Relaxed surfaces of LiO2Al7N6 (P2/m)

Miller indices refer to the conventional cell with roughly a = 5.0 Å, b = 3.1 Å, c = 21.5 Å, beta = 90.5°. A slab's termination, or an adsorbate's site, needn't be the most stable one. Unless it was free, the lattice is the bulk crystal's, which may come from another functional.

A (001) slab (14 Al, 2 Li, 12 N and 4 O atoms), relaxed in r2SCAN:
32
Lattice="3.0905 0 0 0 4.9857 0 0 0 33.7581" pbc="T T F"
O 1.545 1.253 7.181
Li 1.545 4.326 7.178
Al 0 1.762 7.894
O 0 3.56 8.011
N 0 1.097 9.674
Al 0 4.193 9.692
Al 1.545 1.687 10.574
N 1.545 3.59 10.581
N 1.545 1.096 12.37
Al 1.545 4.181 12.376
Al 0 1.692 13.266
N 0 3.589 13.275
N 0 1.088 15.061
Al 0 4.185 15.074
Al 1.545 1.678 15.935
N 1.545 3.598 15.944
N 1.545 1.578 17.815
Al 1.545 3.498 17.823
Al 0 0.991 18.684
N 0 4.087 18.697
N 0 1.587 20.483
Al 0 3.484 20.492
Al 1.545 0.995 21.382
N 1.545 4.08 21.388
N 1.545 1.586 23.177
Al 1.545 3.489 23.184
Al 0 0.983 24.067
N 0 4.079 24.084
O 0 1.616 25.747
Al 0 3.414 25.865
Li 1.545 0.85 26.58
O 1.545 3.923 26.577

A (011) slab (56 Al, 8 Li, 48 N and 16 O atoms), relaxed in r2SCAN with the first 48 atoms held:
128
Lattice="4.9857 0 0 -0.1901 21.7455 0 0 0 26.1762" pbc="T T F"
Al 1.502 7.076 10.851
N 3.399 7.086 10.852
N 0.899 8.853 11.106
Al 3.994 8.866 11.108
O 3.706 20.51 11.218
Li 0.761 20.622 11.234
Li 4.034 0.684 11.494
O 1.09 0.796 11.51
Al 0.801 12.44 11.621
N 3.897 12.454 11.623
N 1.397 14.22 11.876
Al 3.294 14.23 11.878
Al 1.499 4.193 11.998
N 3.4 4.199 11.999
N 0.906 5.968 12.253
Al 3.99 5.975 12.254
Al 0.797 17.778 12.387
N 3.891 17.791 12.389
O 1.436 19.424 12.624
Al 3.217 19.533 12.639
Al 1.488 9.499 12.76
N 3.408 9.508 12.761
N 1.388 11.359 13.027
Al 3.307 11.368 13.028
Al 1.578 1.334 13.148
O 3.36 1.443 13.164
N 0.904 3.076 13.398
Al 3.999 3.089 13.4
Al 0.806 14.893 13.534
N 3.89 14.899 13.535
N 1.395 16.668 13.789
Al 3.297 16.674 13.79
Al 1.502 6.637 13.91
N 3.399 6.647 13.911
N 0.899 8.413 14.165
Al 3.994 8.427 14.167
O 3.706 20.071 14.277
Li 0.761 20.183 14.294
Li 4.034 0.245 14.553
O 1.09 0.357 14.569
Al 0.801 12.001 14.68
N 3.897 12.014 14.682
N 1.397 13.781 14.935
Al 3.294 13.791 14.937
Al 1.499 3.754 15.057
N 3.4 3.76 15.058
N 0.906 5.529 15.312
Al 3.99 5.535 15.313
O 3.355 2.368 6.924
Al 1.689 2.358 7.313
N 0.9 3.946 7.284
N 3.922 15.808 7.408
Al 4.135 3.805 7.464
Al 0.696 15.947 7.604
N 1.436 17.564 7.694
N 3.367 7.542 7.789
Al 3.203 17.395 7.843
Al 1.6 7.678 7.979
N 0.868 9.31 8.045
Al 4.086 9.144 8.195
Li 0.668 21.021 8.294
O 3.829 20.992 8.314
Li 4.026 0.998 8.398
O 1.139 1.224 8.481
N 3.912 12.886 8.561
Al 3.319 14.625 8.696
Al 0.681 12.974 8.756
N 1.411 14.656 8.755
N 3.399 4.646 8.911
Al 1.498 4.672 8.901
Al 3.981 6.436 9.139
N 0.899 6.422 9.159
N 3.902 18.228 9.337
Al 0.802 18.261 9.292
O 1.453 19.871 9.587
Al 3.238 20.002 9.555
Al 1.476 9.964 9.659
N 3.396 9.957 9.689
Al 3.32 11.835 9.916
N 1.402 11.81 9.958
Al 1.592 1.771 10.132
O 3.366 1.927 10.069
N 0.916 3.539 10.323
Al 4.012 3.543 10.367
N 3.881 15.323 10.457
Al 0.797 15.354 10.481
N 1.393 17.11 10.733
Al 3.299 17.107 10.728
Al 0.784 17.324 15.42
N 3.881 17.33 15.461
O 1.43 18.941 15.716
Al 3.203 19.097 15.656
N 3.411 9.05 15.837
Al 1.479 9.058 15.828
N 1.383 10.924 16.112
Al 3.309 10.901 16.084
Al 1.554 0.866 16.235
O 3.34 1.001 16.205
N 0.891 2.644 16.459
Al 3.987 2.614 16.5
Al 0.819 14.415 16.643
N 3.906 14.446 16.612
N 1.398 16.218 16.865
Al 3.297 16.198 16.876
Al 1.49 6.175 17.021
N 3.386 6.199 16.988
N 0.881 7.953 17.238
Al 3.982 7.955 17.294
O 3.655 19.638 17.309
Li 0.77 19.865 17.391
O 0.774 21.618 17.473
Li 3.935 21.59 17.494
N 3.922 11.579 17.801
Al 3.177 13.257 17.8
Al 0.836 11.589 17.858
Al 1.588 3.474 17.957
N 1.421 13.339 17.986
N 3.357 3.314 18.104
Al 4.084 4.944 18.171
Al 0.664 17.047 18.32
N 0.867 5.078 18.368
N 3.898 16.91 18.496
Al 3.108 18.499 18.474
Al 1.543 8.7 18.77
N 3.386 8.581 18.908
O 1.442 18.485 18.865
Al 3.241 10.378 19.025
N 1.41 10.462 19.184

A (101) slab (42 Al, 6 Li, 36 N and 12 O atoms), relaxed in r2SCAN:
96
Lattice="3.0905 0 0 0 22.1383 0 0 0 28.3506" pbc="T T F"
N 0 13.843 7.185
Al 0 2.732 7.429
N 1.545 3.581 7.452
Al 1.545 14.57 7.645
N 1.545 11.182 7.847
Li 1.545 22.122 7.886
Al 0 12.166 7.962
O 0 1.106 8.089
Al 1.545 9.544 8.398
O 1.545 20.427 8.432
N 0 8.593 8.813
N 0 17.879 8.918
Al 0 19.687 8.954
Al 1.545 4.055 9.247
Al 0 6.816 9.189
N 1.545 15.246 9.377
N 1.545 5.936 9.484
Al 1.545 17.153 9.474
Al 0 1.407 9.877
N 0 12.622 9.936
N 0 3.313 10.03
Al 0 14.506 10.101
O 1.545 0.834 10.511
Al 1.545 11.914 10.606
Al 0 9.064 10.736
O 0 20.055 10.767
N 1.545 10.009 10.952
Li 1.545 21.066 11.053
Al 1.545 6.298 11.42
N 1.545 17.481 11.433
N 0 7.357 11.522
Al 0 18.5 11.602
Al 0 3.684 11.903
N 0 14.864 12
N 1.545 4.694 12.266
Al 1.545 15.887 12.305
Li 1.545 1.116 12.522
N 1.545 12.255 12.557
O 0 2.217 12.865
Al 1.545 10.441 12.871
Al 0 13.238 12.895
O 1.545 21.457 13.113
Al 0 7.786 13.473
N 0 18.944 13.502
N 0 9.66 13.561
Al 0 20.799 13.702
N 1.545 7.015 14.129
Al 1.545 5.102 14.161
N 1.545 16.289 14.222
Al 1.545 18.202 14.189
Al 0 2.505 14.649
N 0 4.36 14.848
N 0 13.644 14.79
Al 0 15.518 14.878
O 1.545 1.847 15.238
Al 0 10.066 15.456
Al 1.545 12.863 15.48
O 0 21.087 15.485
Li 1.545 0.05 15.828
N 1.545 11.049 15.794
Al 1.545 7.417 16.046
N 1.545 18.61 16.084
N 0 8.44 16.351
Al 0 19.62 16.448
Al 0 4.804 16.749
N 0 15.947 16.829
N 1.545 5.823 16.918
Al 1.545 17.006 16.931
Li 1.545 2.238 17.298
N 1.545 13.295 17.399
O 0 3.249 17.584
Al 0 14.24 17.614
Al 1.545 11.39 17.744
O 1.545 0.332 17.839
Al 0 8.798 18.249
N 0 19.991 18.32
N 0 10.682 18.414
Al 0 21.897 18.474
Al 1.545 6.151 18.876
N 1.545 17.368 18.867
N 1.545 8.058 18.974
Al 1.545 19.249 19.103
Al 0 16.488 19.161
Al 0 3.617 19.397
N 0 5.425 19.432
N 0 14.711 19.538
O 1.545 2.877 19.918
Al 1.545 13.76 19.952
O 0 0.059 20.262
Al 0 11.138 20.389
Li 1.545 1.182 20.464
N 1.545 12.122 20.504
Al 1.545 8.734 20.706
N 1.545 19.723 20.898
Al 0 20.572 20.922
N 0 9.461 21.165

A (10-1) slab (42 Al, 6 Li, 36 N and 12 O atoms), relaxed in r2SCAN:
96
Lattice="3.0905 0 0 0 22.0525 0 0 0 28.4815" pbc="T T F"
N 0 18.284 7.284
Al 0 7.139 7.398
N 1.545 6.289 7.488
Al 1.545 17.539 7.716
N 0 8.889 7.995
Al 1.545 9.921 8.03
O 1.545 20.766 8.04
Al 0 19.888 8.194
Li 1.545 0.482 8.309
N 1.545 11.63 8.277
Al 0 12.476 8.816
N 0 14.289 8.923
O 0 1.346 9.081
Al 1.545 5.808 9.274
Al 0 3.043 9.416
Al 1.545 14.992 9.509
N 1.545 16.894 9.456
N 1.545 3.946 9.593
Al 0 8.443 9.92
O 0 19.417 9.976
N 0 6.555 10.064
Al 0 17.639 10.168
N 1.545 9.196 10.582
Li 1.545 20.161 10.736
Al 0 0.798 10.816
N 0 11.999 10.775
O 1.545 0.036 11.111
Al 1.545 11.074 11.053
Al 1.545 3.614 11.544
N 1.545 14.656 11.47
N 0 2.544 11.607
Al 0 13.643 11.641
Al 0 6.231 11.955
N 0 17.274 12.051
N 1.545 5.239 12.346
Al 1.545 16.25 12.348
Al 1.545 8.829 12.508
O 1.545 19.703 12.767
N 0 7.848 12.877
N 1.545 10.604 12.982
Al 0 18.851 13.01
Li 1.545 21.567 13.039
Al 0 2.167 13.558
N 0 13.203 13.56
O 0 0.416 13.726
Al 0 11.335 13.707
N 1.545 2.95 14.205
Al 1.545 4.858 14.243
Al 1.545 13.942 14.238
N 1.545 15.85 14.276
Al 0 7.465 14.775
O 0 18.384 14.755
N 0 5.597 14.922
Al 0 16.633 14.924
Li 1.545 19.286 15.442
N 1.545 8.196 15.499
Al 0 22.002 15.472
N 0 10.952 15.604
O 1.545 21.15 15.714
Al 1.545 9.971 15.974
Al 1.545 2.55 16.134
N 1.545 13.561 16.136
N 0 1.526 16.431
Al 0 12.569 16.526
Al 0 5.157 16.84
Al 1.545 15.186 16.937
N 0 16.256 16.874
N 1.545 4.144 17.011
Al 1.545 7.726 17.429
O 1.545 18.764 17.37
N 0 6.801 17.706
Al 0 18.002 17.666
Li 1.545 20.691 17.746
N 1.545 9.604 17.899
Al 0 1.161 18.314
N 0 12.245 18.418
O 0 21.436 18.505
Al 0 10.357 18.562
N 1.545 14.854 18.888
N 1.545 1.906 19.025
Al 1.545 3.808 18.972
Al 0 15.757 19.065
Al 1.545 12.992 19.207
O 0 17.454 19.4
N 0 4.511 19.558
Al 0 6.323 19.666
N 1.545 7.17 20.205
Li 1.545 18.318 20.172
Al 0 20.965 20.288
O 1.545 20.086 20.442
Al 1.545 8.879 20.451
N 0 9.911 20.486
Al 1.545 1.26 20.765
N 1.545 12.511 20.993
Al 0 11.661 21.083
N 0 0.516 21.198

A (014) slab (56 Al, 8 Li, 48 N and 16 O atoms), relaxed in r2SCAN:
128
Lattice="4.9857 0 0 -0.1901 24.8221 0 0 0 23.1222" pbc="T T F"
N 3.392 9.253 7.145
N 3.387 12.353 7.093
N 3.902 15.54 7.056
N 3.896 18.655 7.068
N 3.907 21.781 7.114
O 3.408 3.169 7.235
N 3.421 6.145 7.184
Li 0.638 24.784 7.208
O 3.818 24.779 7.243
Al 1.645 9.247 7.345
Al 1.61 12.328 7.27
Al 0.665 15.54 7.263
Al 0.661 18.668 7.266
Al 0.66 21.792 7.328
Al 1.671 6.144 7.39
Al 1.754 3.023 7.554
Al 3.306 17.103 7.81
Al 3.31 20.224 7.825
Al 3.989 7.717 7.931
Al 3.968 10.827 7.893
N 1.374 14.01 7.948
Al 3.36 14.02 7.872
N 1.405 17.095 7.889
N 1.407 20.205 7.911
O 1.465 23.209 7.866
Al 3.266 23.323 7.897
N 0.934 4.582 8.031
Al 4.031 4.637 7.995
N 0.907 7.698 8.002
N 0.879 10.802 7.962
Li 4.065 1.497 8.072
O 1.112 1.609 8.238
N 3.886 13.983 9.729
Al 0.774 17.091 9.727
N 3.869 17.085 9.697
Al 0.763 20.208 9.741
N 3.871 20.206 9.711
O 3.695 23.186 9.697
N 3.432 4.62 9.83
Al 1.532 7.726 9.849
N 3.419 7.728 9.806
Al 1.498 10.81 9.788
N 3.414 10.814 9.755
Al 0.778 13.975 9.754
Li 0.744 23.306 9.76
Al 1.538 4.619 9.914
Al 1.608 1.496 9.952
O 3.371 1.66 9.951
Al 3.281 18.656 10.55
O 1.42 21.635 10.537
Al 3.316 12.464 10.637
N 1.381 15.542 10.611
Al 3.283 15.551 10.578
N 1.376 18.637 10.581
Al 3.208 21.748 10.561
N 0.925 6.187 10.721
Al 4.003 6.19 10.709
N 0.905 9.287 10.683
Al 3.994 9.301 10.67
N 1.381 12.458 10.656
Li 3.845 24.792 10.713
O 1.09 0.082 10.841
N 0.931 3.074 10.753
Al 4.026 3.082 10.754
O 3.706 21.662 12.281
N 3.891 12.456 12.44
Al 0.793 15.554 12.414
N 3.871 15.557 12.401
Al 0.769 18.661 12.368
N 3.865 18.67 12.369
Li 0.76 21.774 12.41
N 3.419 3.107 12.541
Al 1.513 6.193 12.544
N 3.415 6.202 12.511
Al 1.48 9.28 12.485
N 3.415 9.286 12.466
Al 0.802 12.443 12.452
O 3.375 0.109 12.585
Al 1.514 3.088 12.573
Al 1.397 24.818 12.561
Al 3.258 17.125 13.208
O 1.425 20.083 13.171
Al 3.188 20.248 13.17
Al 3.298 10.934 13.334
N 1.377 14.015 13.317
Al 3.263 14.017 13.273
N 1.364 17.124 13.292
N 0.924 1.538 13.411
Al 4.032 1.535 13.382
N 0.926 4.659 13.425
Al 4.021 4.652 13.395
N 0.91 7.761 13.393
Al 4.018 7.769 13.368
N 1.382 10.929 13.368
Li 3.862 23.26 13.363
O 0.911 23.379 13.425
O 3.683 20.135 14.885
N 3.888 14.046 15.121
Al 0.765 17.107 15.127
N 3.861 17.162 15.092
Li 0.731 20.247 15.05
N 3.388 1.539 15.211
N 3.391 4.648 15.234
Al 1.435 7.724 15.25
N 3.422 7.733 15.175
Al 0.827 10.917 15.23
N 3.917 10.941 15.16
Al 0.807 14.027 15.191
Al 1.34 23.243 15.225
Al 1.485 1.52 15.298
Al 1.489 4.641 15.312
O 3.14 23.356 15.256
Al 3.041 18.72 15.568
Al 3.124 15.599 15.732
Al 3.151 12.497 15.777
Al 3.945 24.774 15.794
Al 4.135 3.076 15.857
Al 4.131 6.204 15.86
Al 3.185 9.416 15.852
N 1.375 15.599 15.938
O 1.388 18.575 15.887
O 0.787 21.787 15.879
Li 3.967 21.782 15.914
N 1.409 9.391 16.029
N 1.404 12.491 15.977
N 0.698 24.785 16.009
N 0.899 3.089 16.055
N 0.894 6.204 16.067

A (012) slab (56 Al, 8 Li, 48 N and 16 O atoms), relaxed in r2SCAN:
128
Lattice="4.9857 0 0 -0.1901 22.3947 0 0 0 26.4257" pbc="T T F"
N 3.922 16.913 6.982
Al 0.696 17.019 7.193
N 1.436 18.607 7.524
O 3.368 2.804 7.719
N 3.91 13.85 7.714
Al 3.204 18.418 7.651
Al 0.676 13.907 7.918
Al 1.703 2.739 8.106
Al 3.317 15.547 8.075
N 1.411 15.571 8.14
N 0.911 4.312 8.322
Al 4.145 4.144 8.475
N 3.385 10.736 8.518
Al 1.608 10.761 8.698
Li 0.681 21.945 8.663
O 3.845 21.908 8.702
N 1.378 12.562 8.93
Al 3.366 12.55 8.86
Li 4.036 1.243 8.994
O 1.154 1.448 9.099
Al 0.804 19.061 9.206
N 3.383 7.718 9.311
N 3.903 19.021 9.254
Al 1.628 7.772 9.518
N 0.876 9.438 9.729
Al 3.964 9.439 9.656
O 1.461 20.599 9.761
Al 3.246 20.736 9.764
Al 0.793 16.009 9.944
N 3.879 15.985 9.913
N 3.408 4.737 10.036
Al 1.511 4.767 10.035
Al 3.988 6.482 10.508
N 1.39 17.706 10.453
Al 3.295 17.701 10.456
N 0.899 6.455 10.554
Al 0.784 12.95 10.697
N 3.89 12.946 10.673
Al 1.605 1.744 10.815
O 3.378 1.898 10.778
N 1.39 14.675 11.145
Al 3.295 14.682 11.126
N 0.927 3.456 11.276
Al 4.024 3.451 11.318
Al 1.492 9.866 11.512
N 3.411 9.854 11.472
O 3.714 20.974 11.502
Li 0.749 21.091 11.49
N 1.385 11.682 11.936
Al 3.321 11.679 11.917
Li 4.048 0.436 11.967
O 1.095 0.578 12.027
Al 0.783 18.126 12.179
N 3.881 18.119 12.202
Al 1.513 6.87 12.317
N 3.406 6.868 12.282
Al 3.99 8.611 12.739
O 1.424 19.692 12.704
Al 3.203 19.809 12.708
N 0.9 8.604 12.753
Al 0.795 15.096 12.89
N 3.881 15.096 12.887
Al 1.513 3.876 13.028
N 3.412 3.885 13.023
N 1.384 16.804 13.402
Al 3.282 16.813 13.398
N 0.915 5.593 13.538
Al 4 5.593 13.536
Al 1.592 0.88 13.717
O 3.371 0.996 13.721
Al 0.806 12.077 13.686
N 3.895 12.085 13.673
N 1.389 13.82 14.144
Al 3.283 13.819 14.109
N 0.914 2.57 14.224
Al 4.012 2.563 14.246
O 3.7 20.111 14.399
Al 1.475 9.009 14.509
N 3.411 9.007 14.49
Li 0.748 20.253 14.458
Al 3.304 10.823 14.914
Li 3.857 21.992 14.936
O 0.891 22.109 14.924
N 1.385 10.834 14.953
Al 0.771 17.238 15.108
N 3.868 17.233 15.149
Al 1.501 6.007 15.3
N 3.405 6.013 15.28
O 1.417 18.79 15.647
Al 3.191 18.945 15.611
Al 4.012 7.739 15.728
N 0.905 7.743 15.752
Al 0.807 14.206 15.917
N 3.897 14.234 15.871
Al 1.501 2.988 15.969
N 3.406 2.983 15.972
Al 3.285 15.922 16.391
N 1.388 15.951 16.39
N 0.916 4.704 16.513
Al 4.002 4.68 16.482
O 3.335 0.089 16.664
N 3.92 11.25 16.697
Al 1.36 22.347 16.662
Al 0.832 11.25 16.77
Al 3.168 12.917 16.908
N 1.413 12.971 17.115
Al 3.992 1.628 17.22
N 0.893 1.668 17.172
O 3.642 19.241 17.326
Li 0.76 19.446 17.432
N 3.418 8.127 17.496
Al 1.43 8.138 17.566
Al 3.187 9.928 17.727
O 0.761 21.175 17.723
Li 3.924 21.139 17.763
N 1.41 9.953 17.907
Al 0.651 16.544 17.951
N 3.885 16.377 18.103
N 3.385 5.118 18.285
Al 3.093 17.949 18.319
Al 1.478 5.142 18.351
Al 4.12 6.781 18.507
N 0.886 6.839 18.712
O 1.428 17.885 18.707
Al 1.592 2.271 18.775
N 3.36 2.081 18.901
Al 4.1 3.67 19.233
N 0.874 3.775 19.444

A (013) slab (56 Al, 8 Li, 48 N and 16 O atoms), relaxed in r2SCAN with the first 48 atoms held:
128
Lattice="4.9857 0 0 -0.1901 23.4367 0 0 0 25.7614" pbc="T T F"
Li 4.034 2.673 10.94
Al 0.806 18.301 10.942
N 3.89 18.307 10.944
O 1.09 2.777 10.985
O 1.436 22.913 11.246
Al 0.801 15.21 11.293
N 3.897 15.223 11.299
Al 3.217 23.014 11.29
Al 1.488 12.074 11.625
N 3.408 12.082 11.628
N 1.395 19.948 11.651
Al 3.297 19.954 11.654
Al 1.502 9.011 11.988
N 3.399 9.02 11.992
N 1.397 16.862 12.005
Al 3.294 16.871 12.009
Al 1.499 5.928 12.343
N 3.4 5.934 12.345
N 1.388 13.8 12.368
Al 3.307 13.808 12.372
Al 1.578 2.868 12.707
N 0.899 10.659 12.698
Al 3.994 10.672 12.703
O 3.36 2.969 12.751
O 3.706 23.105 13.011
N 0.906 7.575 13.052
Al 3.99 7.581 13.055
Li 0.761 23.209 13.056
N 0.904 4.484 13.403
Al 3.999 4.497 13.409
Al 0.797 20.163 13.426
N 3.891 20.175 13.432
Li 4.034 1.45 13.779
O 1.09 1.554 13.824
Al 0.806 17.078 13.78
N 3.89 17.084 13.783
Al 0.801 13.987 14.132
N 3.897 14 14.137
O 1.436 21.69 14.084
Al 3.217 21.792 14.128
Al 1.488 10.851 14.463
N 3.408 10.859 14.467
N 1.395 18.725 14.49
Al 3.297 18.731 14.492
Al 1.502 7.788 14.826
N 3.399 7.797 14.83
N 1.397 15.639 14.843
Al 3.294 15.648 14.847
O 3.358 5.539 6.961
Al 1.695 5.417 7.34
Li 0.856 2.203 7.504
O 4.038 2.179 7.581
N 0.903 6.956 7.739
N 3.929 22.646 7.834
Al 4.137 6.775 7.871
Al 0.681 22.689 8.036
Li 4.029 3.838 8.066
N 3.917 19.56 8.143
O 1.152 4.02 8.175
Al 0.679 19.599 8.333
O 1.674 0.729 8.385
Al 3.474 0.827 8.428
N 3.916 16.481 8.469
Al 0.678 16.506 8.66
Al 3.33 21.195 8.739
N 3.392 13.329 8.811
N 1.428 21.191 8.813
Al 1.616 13.325 8.978
N 1.426 18.11 9.126
Al 3.328 18.112 9.069
N 3.377 10.246 9.173
Al 1.622 10.261 9.362
Al 3.373 15.061 9.448
Al 1.502 7.195 9.491
N 3.4 7.178 9.495
N 1.387 15.059 9.502
N 0.873 11.881 9.816
Al 3.96 11.896 9.77
Al 1.597 4.082 9.912
O 3.366 4.256 9.902
O 3.889 0.9 10.235
Li 0.934 1.021 10.24
N 0.889 8.816 10.203
Al 3.978 8.851 10.182
N 0.916 5.737 10.559
Al 4.015 5.732 10.603
Al 0.776 21.4 10.627
N 3.886 21.388 10.614
Al 1.5 4.699 15.181
N 3.405 4.699 15.178
N 1.384 12.579 15.202
Al 3.297 12.578 15.18
N 0.908 9.439 15.535
Al 4.016 9.435 15.52
Al 1.568 1.593 15.555
O 3.353 1.73 15.561
O 3.711 21.894 15.836
Al 4.002 6.325 15.874
N 0.917 6.351 15.901
Li 0.766 22.073 15.948
N 0.901 3.25 16.227
Al 4.001 3.206 16.262
Al 0.806 18.906 16.329
N 3.895 18.959 16.337
O 0.992 0.314 16.505
Li 4.157 0.307 16.522
Al 0.836 15.841 16.707
N 3.915 15.857 16.667
Al 3.081 20.558 16.671
O 1.417 20.45 16.949
N 3.927 12.768 16.993
Al 0.838 12.75 17.054
Al 3.157 17.46 17.126
N 3.422 9.584 17.319
N 1.405 17.487 17.295
Al 1.434 9.583 17.386
Al 3.169 14.371 17.463
N 1.421 14.394 17.649
N 3.388 6.522 17.718
Al 1.482 6.539 17.784
Al 3.19 11.319 17.834
Al 1.6 3.646 17.889
N 3.367 3.443 17.989
N 1.414 11.319 18.011
Al 4.126 8.132 18.163
N 0.889 8.166 18.374
Al 4.107 4.98 18.497
N 0.88 5.064 18.722

A (010) slab (56 Al, 8 Li, 48 N and 16 O atoms), relaxed in r2SCAN with the first 64 atoms held:
128
Lattice="4.9857 0 0 -0.1901 21.5248 0 0 0 24.8768" pbc="T T F"
Li 4.034 0.913 10.121
O 1.09 1.026 10.121
Al 1.499 4.458 10.121
N 3.4 4.464 10.121
N 0.906 6.251 10.121
Al 3.99 6.258 10.121
Al 1.488 9.818 10.121
N 3.408 9.827 10.121
N 1.388 11.698 10.121
Al 3.307 11.707 10.121
Al 0.806 15.267 10.121
N 3.89 15.273 10.121
N 1.395 17.06 10.121
Al 3.297 17.067 10.121
O 3.706 20.498 10.121
Li 0.761 20.611 10.121
Al 1.578 1.791 11.666
O 3.36 1.901 11.666
N 0.904 3.551 11.666
Al 3.999 3.565 11.666
Al 1.502 7.149 11.666
N 3.399 7.159 11.666
N 0.899 8.943 11.666
Al 3.994 8.957 11.666
Al 0.801 12.567 11.666
N 3.897 12.581 11.666
N 1.397 14.366 11.666
Al 3.294 14.376 11.666
Al 0.797 17.96 11.666
N 3.891 17.974 11.666
O 1.436 19.623 11.666
Al 3.217 19.734 11.666
Li 4.034 0.913 13.211
O 1.09 1.026 13.211
Al 1.499 4.458 13.211
N 3.4 4.464 13.211
N 0.906 6.251 13.211
Al 3.99 6.258 13.211
Al 1.488 9.818 13.211
N 3.408 9.827 13.211
N 1.388 11.698 13.211
Al 3.307 11.707 13.211
Al 0.806 15.267 13.211
N 3.89 15.273 13.211
N 1.395 17.06 13.211
Al 3.297 17.067 13.211
O 3.706 20.498 13.211
Li 0.761 20.611 13.211
Al 1.578 1.791 14.756
O 3.36 1.901 14.756
N 0.904 3.551 14.756
Al 3.999 3.565 14.756
Al 1.502 7.149 14.756
N 3.399 7.159 14.756
N 0.899 8.943 14.756
Al 3.994 8.957 14.756
Al 0.801 12.567 14.756
N 3.897 12.581 14.756
N 1.397 14.366 14.756
Al 3.294 14.376 14.756
Al 0.797 17.96 14.756
N 3.891 17.974 14.756
O 1.436 19.623 14.756
Al 3.217 19.734 14.756
N 0.868 6.247 7.04
N 3.387 9.814 7.011
N 1.409 11.71 7.011
N 3.928 15.278 7.04
Li 4.082 0.824 7.062
N 3.355 4.476 7.051
N 1.441 17.049 7.051
Li 0.714 20.701 7.062
O 0.966 0.996 7.153
Al 1.584 4.593 7.208
Al 4.083 6.092 7.21
Al 1.548 9.907 7.154
Al 3.247 11.618 7.154
Al 0.712 15.433 7.21
Al 3.211 16.931 7.208
O 3.83 20.529 7.153
Al 1.562 1.761 8.537
Al 3.993 3.523 8.509
Al 1.493 7.144 8.516
Al 3.983 8.955 8.509
Al 0.813 12.57 8.509
Al 3.303 14.381 8.516
Al 0.803 18.002 8.509
Al 3.233 19.764 8.537
O 3.337 1.907 8.601
N 0.892 3.567 8.583
N 3.389 7.169 8.569
N 0.884 8.939 8.568
N 3.911 12.586 8.568
N 1.407 14.356 8.569
N 3.903 17.958 8.583
O 1.458 19.618 8.601
Li 4.04 0.895 16.273
O 1.101 0.982 16.288
N 3.381 4.441 16.346
Al 1.479 4.47 16.336
N 0.891 6.238 16.341
Al 3.972 6.261 16.347
Al 1.468 9.828 16.349
N 3.396 9.823 16.334
N 1.4 11.702 16.334
Al 3.327 11.697 16.349
Al 0.823 15.264 16.347
N 3.905 15.287 16.341
N 1.414 17.084 16.346
Al 3.317 17.055 16.336
O 3.695 20.543 16.288
Li 0.756 20.63 16.273
Al 1.641 1.924 17.65
Al 4.106 3.419 17.666
Al 1.596 7.316 17.682
Al 4.086 8.788 17.681
Al 0.71 12.737 17.681
Al 3.199 14.209 17.682
Al 0.69 18.106 17.666
Al 3.154 19.6 17.65
N 0.877 3.511 17.848
N 3.919 18.014 17.848
O 3.341 1.876 17.929
N 3.363 7.146 17.855
N 0.866 8.94 17.857
N 3.93 12.585 17.857
N 1.433 14.379 17.855
O 1.454 19.649 17.929
